Relaxed surfaces of Na3IrAu2Sn3 (P-62m)

Miller indices refer to the conventional cell with roughly a = 7.6 Å, c = 3.8 Å. A slab's termination, or an adsorbate's site, needn't be the most stable one. Unless it was free, the lattice is the bulk crystal's, which may come from another functional.

A (10-10) slab (4 Au, 2 Ir, 6 Na and 6 Sn atoms), relaxed in RPBE:
18
Lattice="4.0129 0 0 0 7.753 0 0 0 26.9759" pbc="T T F"
Na 0 5.541 7.436
Au 2.006 0.044 8.097
Sn 2.006 2.86 8.479
Ir 0 3.859 10.096
Na 0 0.725 10.212
Sn 2.006 5.78 10.151
Sn 2.006 2.89 11.785
Au 2.006 0.006 12.387
Na 0 5.43 12.838
Na 0 1.553 14.138
Au 2.006 3.883 14.589
Sn 2.006 6.767 15.191
Sn 2.006 1.904 16.825
Na 0 4.601 16.764
Ir 0 7.735 16.88
Sn 2.006 6.737 18.497
Au 2.006 3.92 18.879
Na 0 1.665 19.54

A (10-10) slab with H added as an adsorbate (8 Au, 1 H, 4 Ir, 12 Na and 12 Sn atoms), relaxed in RPBE with the first 18 atoms held:
37
Lattice="-8.0258 0 0 -4.0129 -7.753 0 0 0 26.9759" pbc="T T F"
Na -8.026 -2.212 6.186
Na -4.013 -2.212 6.186
Au -10.032 -7.709 6.847
Au -6.019 -7.709 6.847
Sn -10.032 -4.893 7.229
Sn -6.019 -4.893 7.229
Ir -8.026 -3.894 8.846
Ir -4.013 -3.894 8.846
Sn -6.019 -1.973 8.901
Sn -2.006 -1.973 8.901
Na -8.026 -7.028 8.962
Na -4.013 -7.028 8.962
Sn -10.032 -4.863 10.535
Sn -6.019 -4.863 10.535
Au -10.032 -7.747 11.137
Au -6.019 -7.747 11.137
Na -8.026 -2.323 11.588
Na -4.013 -2.323 11.588
Na -8.047 -6.174 12.864
Na -3.992 -6.174 12.864
Au -6.019 -3.844 13.308
Au -2.006 -3.848 13.399
Sn -6.019 -0.976 13.927
Sn -2.006 -0.942 13.951
Sn -6.019 -5.869 15.491
Ir -12.008 -7.728 15.617
Ir -8.056 -7.728 15.617
Sn -10.032 -5.8 15.599
Na -7.931 -3.165 15.597
Na -4.108 -3.165 15.597
Sn -6.019 -1.045 17.194
Sn -2.006 -0.991 17.197
Au -2.006 -3.79 17.606
Au -6.019 -3.582 18.163
Na -7.96 -6.036 18.308
Na -4.078 -6.036 18.308
H -6.019 -4.998 19.105

A (10-10) slab with H added as an adsorbate (8 Au, 1 H, 4 Ir, 12 Na and 12 Sn atoms), relaxed in RPBE with the first 18 atoms held:
37
Lattice="-8.0258 0 0 -4.0129 -7.753 0 0 0 26.9759" pbc="T T F"
Na -8.026 -2.212 6.186
Na -4.013 -2.212 6.186
Au -10.032 -7.709 6.847
Au -6.019 -7.709 6.847
Sn -10.032 -4.893 7.229
Sn -6.019 -4.893 7.229
Ir -8.026 -3.894 8.846
Ir -4.013 -3.894 8.846
Sn -6.019 -1.973 8.901
Sn -2.006 -1.973 8.901
Na -8.026 -7.028 8.962
Na -4.013 -7.028 8.962
Sn -10.032 -4.863 10.535
Sn -6.019 -4.863 10.535
Au -10.032 -7.747 11.137
Au -6.019 -7.747 11.137
Na -8.026 -2.323 11.588
Na -4.013 -2.323 11.588
Na -8.044 -6.171 12.893
Na -3.995 -6.171 12.893
Au -2.006 -3.836 13.345
Au -6.019 -3.868 13.36
Sn -2.006 -0.966 13.861
Sn -6.019 -0.967 13.963
Na -8.053 -3.123 15.522
Na -3.986 -3.123 15.522
Sn -10.032 -5.884 15.637
Sn -6.019 -5.821 15.581
Ir -3.947 -0.006 15.598
Ir -0.066 -0.006 15.598
Sn -6.019 -0.963 17.211
Sn -2.006 -1.021 17.313
Au -6.019 -3.789 17.584
Au -2.006 -3.828 17.631
Na -7.951 -6.137 18.345
Na -4.087 -6.137 18.345
H -6.019 -7.724 18.872

A (10-10) slab with CH3 added as an adsorbate (8 Au, 1 C, 3 H, 4 Ir, 12 Na and 12 Sn atoms), relaxed in RPBE with the first 18 atoms held:
40
Lattice="-8.0258 0 0 -4.0129 -7.753 0 0 0 26.9759" pbc="T T F"
Na -8.026 -2.212 6.186
Na -4.013 -2.212 6.186
Au -10.032 -7.709 6.847
Au -6.019 -7.709 6.847
Sn -10.032 -4.893 7.229
Sn -6.019 -4.893 7.229
Ir -8.026 -3.894 8.846
Ir -4.013 -3.894 8.846
Sn -6.019 -1.973 8.901
Sn -2.006 -1.973 8.901
Na -8.026 -7.028 8.962
Na -4.013 -7.028 8.962
Sn -10.032 -4.863 10.535
Sn -6.019 -4.863 10.535
Au -10.032 -7.747 11.137
Au -6.019 -7.747 11.137
Na -8.026 -2.323 11.588
Na -4.013 -2.323 11.588
Na -8.038 -6.187 12.891
Na -4 -6.187 12.891
Au -6.019 -3.888 13.338
Au -2.006 -3.844 13.335
Sn -2.006 -0.976 13.87
Sn -6.019 -0.967 13.992
Na -8.036 -3.124 15.502
Na -4.003 -3.124 15.502
Sn -10.032 -5.907 15.583
Sn -6.019 -5.807 15.587
Ir -3.92 -0.017 15.642
Ir -0.093 -0.017 15.642
Sn -6.019 -0.954 17.234
Sn -2.006 -1.047 17.343
Au -6.019 -3.781 17.61
Au -2.006 -3.822 17.554
Na -8.037 -6.061 18.272
Na -4.002 -6.061 18.272
C -2.006 -0.291 19.507
H -6.019 -6.949 19.66
H -2.895 -0.704 20.005
H -1.118 -0.704 20.005

A (10-10) slab with CH3 added as an adsorbate (8 Au, 1 C, 3 H, 4 Ir, 12 Na and 12 Sn atoms), relaxed in RPBE with the first 18 atoms held:
40
Lattice="-8.0258 0 0 -4.0129 -7.753 0 0 0 26.9759" pbc="T T F"
Na -8.026 -2.212 6.186
Na -4.013 -2.212 6.186
Au -10.032 -7.709 6.847
Au -6.019 -7.709 6.847
Sn -10.032 -4.893 7.229
Sn -6.019 -4.893 7.229
Ir -8.026 -3.894 8.846
Ir -4.013 -3.894 8.846
Sn -6.019 -1.973 8.901
Sn -2.006 -1.973 8.901
Na -8.026 -7.028 8.962
Na -4.013 -7.028 8.962
Sn -10.032 -4.863 10.535
Sn -6.019 -4.863 10.535
Au -10.032 -7.747 11.137
Au -6.019 -7.747 11.137
Na -8.026 -2.323 11.588
Na -4.013 -2.323 11.588
Na -8.052 -6.182 12.86
Na -3.987 -6.182 12.86
Au -6.019 -3.848 13.307
Au -2.006 -3.853 13.406
Sn -6.019 -0.991 13.923
Sn -2.006 -0.946 13.971
Sn -6.019 -5.903 15.446
Ir -11.983 -7.738 15.637
Ir -8.082 -7.738 15.637
Sn -10.032 -5.792 15.603
Na -7.912 -3.177 15.614
Na -4.127 -3.177 15.614
Sn -6.019 -1.065 17.188
Sn -2.006 -0.971 17.204
Au -2.006 -3.758 17.599
Na -7.926 -5.901 18.24
Na -4.112 -5.901 18.24
Au -6.019 -3.397 18.562
H -6.019 -6.003 19.866
C -6.019 -4.918 20.102
H -6.901 -4.742 20.74
H -5.138 -4.742 20.74

A (10-10) slab (8 Au, 4 Ir, 12 Na and 12 Sn atoms), relaxed in RPBE with the first 18 atoms held:
36
Lattice="-8.0258 0 0 -4.0129 -7.753 0 0 0 26.9759" pbc="T T F"
Na -8.026 -2.212 6.186
Na -4.013 -2.212 6.186
Au -10.032 -7.709 6.847
Au -6.019 -7.709 6.847
Sn -10.032 -4.893 7.229
Sn -6.019 -4.893 7.229
Ir -8.026 -3.894 8.846
Ir -4.013 -3.894 8.846
Sn -6.019 -1.973 8.901
Sn -2.006 -1.973 8.901
Na -8.026 -7.028 8.962
Na -4.013 -7.028 8.962
Sn -10.032 -4.863 10.535
Sn -6.019 -4.863 10.535
Au -10.032 -7.747 11.137
Au -6.019 -7.747 11.137
Na -8.026 -2.323 11.588
Na -4.013 -2.323 11.588
Na -8.027 -6.198 12.885
Na -4.011 -6.198 12.885
Au -6.019 -3.865 13.324
Au -2.006 -3.868 13.328
Sn -6.019 -0.994 13.939
Sn -2.006 -0.987 13.936
Na -8.025 -3.156 15.504
Na -4.013 -3.156 15.504
Sn -10.032 -5.855 15.575
Sn -6.019 -5.858 15.571
Ir -8.024 -0.02 15.613
Ir -4.015 -0.02 15.613
Sn -6.019 -1.012 17.243
Sn -2.006 -1.009 17.244
Au -6.019 -3.834 17.613
Au -2.006 -3.826 17.614
Na -8.026 -6.092 18.28
Na -4.013 -6.092 18.28
